Relaxed surfaces of S3InBi (P321)

Miller indices refer to the conventional cell with roughly a = 10.3 Å, c = 19.0 Å. A slab's termination, or an adsorbate's site, needn't be the most stable one. Unless it was free, the lattice is the bulk crystal's, which may come from another functional.

A (0001) slab (14 Bi, 14 In and 42 S atoms), relaxed in r2SCAN+rVV10:
70
Lattice="10.3173 0 0 -5.1586 8.935 0 0 0 30.342" pbc="T T F"
S 4.424 0.852 7.257
S 0.739 2.126 7.271
S 7.367 3.405 7.257
S 3.685 4.678 7.257
S 0 5.957 7.251
S -3.687 7.232 7.271
S 2.948 8.513 7.271
In 2.219 0.424 8.44
In 8.841 1.71 8.44
In 5.159 2.978 8.429
In 1.473 4.26 8.433
In -2.206 5.529 8.433
In 4.416 6.802 8.44
In 0.733 8.081 8.433
S -0.753 3.836 10.147
S 2.213 6.365 10.147
S -1.46 7.669 10.147
S 0 0 10.164
S 6.637 1.283 10.159
S 2.951 2.546 10.159
S 5.888 5.106 10.159
Bi 4.429 0.855 12.079
Bi 0.734 2.135 12.052
Bi 7.363 3.408 12.079
Bi 3.684 4.672 12.079
Bi 0 5.957 12.088
Bi -3.677 7.232 12.052
Bi 2.943 8.503 12.052
S 2.203 0.448 13.536
S 8.828 1.684 13.536
S 4.445 6.803 13.536
S 5.159 2.978 13.584
S 1.462 4.256 13.573
S -2.203 5.541 13.573
S 0.741 8.073 13.573
S 5.9 0.862 16.769
S -0.714 2.132 16.806
S 2.955 3.394 16.769
S 6.621 4.679 16.769
S 0 5.957 16.758
S 3.669 7.251 16.806
S -2.955 8.487 16.806
Bi 8.102 0.432 18.29
Bi 1.482 1.703 18.29
Bi 5.159 2.978 18.254
Bi -1.474 4.263 18.263
Bi 2.204 5.527 18.263
Bi 5.892 6.8 18.29
Bi -0.73 8.08 18.263
S 0 0 20.178
S 3.699 1.266 20.195
S 7.371 2.57 20.195
S 0.729 3.829 20.183
S 4.406 5.099 20.195
S -2.207 6.389 20.183
S 1.478 7.652 20.183
In 5.891 0.854 21.909
In -0.743 2.133 21.902
In 2.953 3.406 21.909
In 6.632 4.675 21.909
In 0 5.957 21.913
In 3.683 7.225 21.902
In -2.94 8.511 21.902
S 8.107 0.422 23.071
S 1.471 1.703 23.071
S 5.159 2.978 23.091
S -1.474 4.257 23.085
S 2.208 5.53 23.085
S 5.898 6.809 23.071
S -0.735 8.083 23.085

A (0001) slab (14 Bi, 14 In and 42 S atoms), relaxed in r2SCAN+rVV10:
70
Lattice="10.3173 0 0 -5.1586 8.935 0 0 0 30.4361" pbc="T T F"
S 5.897 0.844 7.251
S -0.732 2.127 7.26
S 2.942 3.406 7.251
S 6.638 4.684 7.251
S 0 5.957 7.251
S 3.683 7.237 7.26
S -2.95 8.506 7.26
Bi 8.103 0.425 8.747
Bi 1.475 1.705 8.747
Bi 5.159 2.978 8.742
Bi -1.476 4.257 8.74
Bi 2.21 5.528 8.74
Bi 5.898 6.805 8.747
Bi -0.734 8.085 8.74
S 0 0 10.644
S 3.706 1.274 10.66
S 7.361 2.572 10.66
S 0.736 3.828 10.665
S 4.409 5.089 10.66
S -2.211 6.384 10.665
S 1.475 7.658 10.665
In 5.88 0.856 12.384
In -0.722 2.142 12.362
In 2.96 3.415 12.384
In 6.636 4.664 12.384
In 0 5.957 12.398
In 3.664 7.239 12.362
In -2.942 8.489 12.362
S 8.11 0.45 13.523
S 1.493 1.686 13.523
S 5.872 6.798 13.523
S 5.159 2.978 13.578
S -1.467 4.255 13.566
S 2.207 5.537 13.566
S -0.74 8.078 13.566
S 4.418 0.857 16.87
S 0.714 2.137 16.913
S 7.366 3.398 16.87
S 3.692 4.68 16.87
S 0 5.957 16.858
S -3.665 7.249 16.913
S 2.951 8.485 16.913
In 5.159 2.978 18.038
In 2.216 0.446 18.074
In 8.823 1.696 18.074
In 1.477 4.271 18.052
In -2.199 5.52 18.052
In 4.437 6.793 18.074
In 0.722 8.079 18.052
S 0 0 19.792
S 6.634 1.277 19.771
S 2.947 2.551 19.771
S -0.75 3.846 19.776
S 5.895 5.107 19.771
S 2.203 6.363 19.776
S -1.453 7.661 19.776
Bi 4.425 0.85 21.696
Bi 0.739 2.13 21.689
Bi 7.368 3.407 21.696
Bi 3.683 4.678 21.696
Bi 0 5.957 21.694
Bi -3.684 7.23 21.689
Bi 2.944 8.51 21.689
S 2.208 0.429 23.176
S 8.841 1.698 23.176
S 5.159 2.978 23.185
S 1.479 4.251 23.185
S -2.217 5.529 23.185
S 4.426 6.808 23.176
S 0.738 8.091 23.185
